Relaxed structures: P4/mbm Mo3B2(100) on Fm-3m TaN(100)

1 cell of Mo3B2(100) on 2 of TaN(100), with [001] along [011]; the film is strained by +3.3% and −1.2% in the plane and −0.5% along its normal. The learned potential PET-MAD placed the film on the substrate, for up to three pairs of terminations. DFT then relaxed up to 6 Å on each side of the interface, with the rest of the substrate held and the rest of the film rigid, and the same atoms of each slab alone.

The interface (8 B, 12 Mo, 12 N and 12 Ta atoms), relaxed in r2SCAN+rVV10:
44
Lattice="3.1032 0 0 0 6.2063 0 0 0 38.4" pbc="T T F"
N 2.826 3.003 7.041
N 2.826 6.106 7.041
Ta 1.272 1.448 7.402
Ta 1.272 4.551 7.402
Ta 2.865 3.025 9.328
Ta 2.865 6.128 9.328
N 1.314 1.476 9.579
N 1.314 4.58 9.579
N 2.802 3.011 11.582
N 2.802 6.114 11.582
Ta 1.259 1.462 11.794
Ta 1.259 4.565 11.794
Ta 2.896 2.999 13.793
Ta 2.903 6.161 13.783
N 1.348 4.576 13.991
N 1.349 1.489 14.065
N 2.889 3.049 16.024
N 2.883 6.199 16.061
Ta 1.328 4.65 16.18
Ta 1.327 1.492 16.325
N 1.332 4.462 18.224
N 1.333 1.641 18.333
Ta 2.884 6.074 18.348
Ta 2.883 3.295 19.232
Mo 1.331 1.083 20.334
B 1.331 3.464 21.012
Mo 2.882 5.283 21.338
Mo 2.882 2.165 22.274
B 1.33 0.367 22.618
Mo 1.33 4.194 23.272
B 1.33 1.784 23.989
Mo 2.881 0.027 24.332
Mo 2.881 3.151 25.228
B 1.329 4.897 25.598
Mo 1.329 1.097 26.288
B 1.329 3.498 26.963
Mo 2.882 5.302 27.291
Mo 2.881 2.119 28.213
B 1.329 0.378 28.672
Mo 1.326 4.179 29.218
B 1.329 1.782 29.98
Mo 2.88 0.016 30.372
Mo 2.88 3.227 31.056
B 1.328 4.824 31.36

The strained slab of P4/mbm Mo3B2(100) alone (8 B and 12 Mo atoms), relaxed in r2SCAN+rVV10:
20
Lattice="3.1032 0 0 0 6.2063 0 0 0 24" pbc="T T F"
Mo 1.323 1.198 6.496
B 1.323 3.434 7.209
Mo 2.875 5.28 7.508
Mo 2.875 2.153 8.358
B 1.323 0.373 8.693
Mo 1.323 4.192 9.401
B 1.323 1.788 10.11
Mo 2.875 0.038 10.429
Mo 2.875 3.139 11.361
B 1.323 4.899 11.719
Mo 1.323 1.097 12.402
B 1.323 3.497 13.078
Mo 2.875 5.301 13.405
Mo 2.875 2.118 14.327
B 1.323 0.377 14.786
Mo 1.32 4.178 15.332
B 1.323 1.782 16.094
Mo 2.874 0.015 16.486
Mo 2.873 3.227 17.17
B 1.322 4.824 17.474

The interface (8 B, 12 Mo, 12 N and 12 Ta atoms), relaxed in r2SCAN+rVV10:
44
Lattice="3.1032 0 0 0 6.2063 0 0 0 38.4" pbc="T T F"
N 2.826 3.003 7.038
N 2.826 6.106 7.038
Ta 1.272 1.448 7.399
Ta 1.272 4.551 7.399
Ta 2.865 3.025 9.324
Ta 2.865 6.128 9.324
N 1.314 1.476 9.575
N 1.314 4.58 9.575
N 2.802 3.011 11.579
N 2.802 6.114 11.579
Ta 1.259 1.462 11.79
Ta 1.259 4.565 11.79
Ta 2.897 3.184 13.782
Ta 2.9 6.18 13.79
N 1.347 1.569 13.949
N 1.35 4.694 14.101
N 2.89 0.027 16.045
N 2.889 3.149 16.027
Ta 1.33 1.56 16.129
Ta 1.333 4.695 16.385
N 1.342 1.525 18.151
Ta 2.893 3.201 18.289
N 1.341 4.986 18.532
Ta 2.892 0.325 19.215
B 2.892 2.427 20.413
Mo 1.341 4.216 20.593
Mo 1.34 1.074 21.525
B 2.892 5.562 21.753
Mo 2.891 3.162 22.54
B 2.892 0.732 23.211
Mo 1.34 5.185 23.546
Mo 1.34 2.086 24.504
B 2.892 3.866 24.834
Mo 2.891 0.055 25.52
B 2.891 2.462 26.201
Mo 1.341 4.23 26.531
Mo 1.338 1.115 27.479
B 2.89 5.567 27.786
Mo 2.89 3.176 28.495
B 2.889 0.843 29.24
Mo 1.338 5.259 29.544
Mo 1.342 2.175 30.394
B 2.887 3.96 30.706
Mo 2.885 6.159 31.386

The strained slab of P4/mbm Mo3B2(100) alone (8 B and 12 Mo atoms), relaxed in r2SCAN+rVV10:
20
Lattice="3.1032 0 0 0 6.2063 0 0 0 24" pbc="T T F"
B 2.87 2.472 6.492
Mo 1.319 4.071 6.836
Mo 1.318 1.105 7.529
B 2.87 5.54 7.866
Mo 2.87 3.134 8.656
B 2.87 0.702 9.217
Mo 1.318 5.185 9.668
Mo 1.318 1.995 10.58
B 2.87 3.816 10.921
Mo 2.87 0.012 11.609
B 2.87 2.419 12.29
Mo 1.319 4.186 12.62
Mo 1.317 1.071 13.568
B 2.869 5.523 13.875
Mo 2.869 3.132 14.584
B 2.867 0.799 15.329
Mo 1.317 5.216 15.633
Mo 1.321 2.131 16.483
B 2.866 3.917 16.795
Mo 2.864 6.115 17.475

The interface (8 B, 12 Mo, 12 N and 12 Ta atoms), relaxed in r2SCAN+rVV10:
44
Lattice="3.1032 0 0 0 6.2063 0 0 0 38.4" pbc="T T F"
N 2.826 3.003 7.184
N 2.826 6.106 7.184
Ta 1.272 1.448 7.546
Ta 1.272 4.551 7.546
Ta 2.865 3.025 9.471
Ta 2.865 6.128 9.471
N 1.314 1.476 9.722
N 1.314 4.58 9.722
N 2.802 3.011 11.726
N 2.802 6.114 11.726
Ta 1.259 1.462 11.937
Ta 1.259 4.565 11.937
Ta 3.09 3.027 13.894
N 1.542 1.464 13.998
N 1.541 4.568 14.071
Ta 3.051 6.128 14.219
Ta 1.316 1.417 16.133
N 2.922 3.041 16.202
Ta 1.317 4.689 16.197
N 2.865 6.164 16.465
N 1.344 1.507 18.302
N 1.346 4.591 18.395
Ta 2.899 2.992 18.678
Ta 2.9 0.04 18.752
Mo 1.343 4.561 20.545
B 2.896 6.205 21.018
Mo 2.897 2.288 21.344
B 2.896 4.773 22.21
Mo 1.344 0.371 22.645
Mo 1.345 3.392 23.38
B 2.896 1.678 23.82
Mo 2.896 5.44 24.513
B 2.896 3.05 25.13
Mo 1.345 1.263 25.566
Mo 1.345 4.377 26.45
B 2.897 6.136 26.808
Mo 2.896 2.345 27.445
B 2.895 4.762 28.158
Mo 1.346 0.275 28.543
Mo 1.343 3.468 29.399
B 2.896 1.631 29.697
Mo 2.897 5.442 30.52
B 2.894 2.91 30.966
Mo 1.345 1.359 31.276

The strained slab of P4/mbm Mo3B2(100) alone (8 B and 12 Mo atoms), relaxed in r2SCAN+rVV10:
20
Lattice="3.1032 0 0 0 6.2063 0 0 0 24" pbc="T T F"
Mo 1.325 4.426 6.721
B 2.877 6.009 7.035
Mo 2.877 2.28 7.44
B 2.877 4.715 8.286
Mo 1.325 0.391 8.622
Mo 1.325 3.362 9.426
B 2.877 1.643 9.84
Mo 2.877 5.423 10.518
B 2.877 3.028 11.165
Mo 1.325 1.252 11.571
Mo 1.326 4.361 12.465
B 2.877 6.121 12.823
Mo 2.877 2.33 13.46
B 2.876 4.747 14.173
Mo 1.326 0.26 14.557
Mo 1.324 3.453 15.414
B 2.877 1.617 15.712
Mo 2.877 5.427 16.535
B 2.875 2.895 16.981
Mo 1.325 1.345 17.291
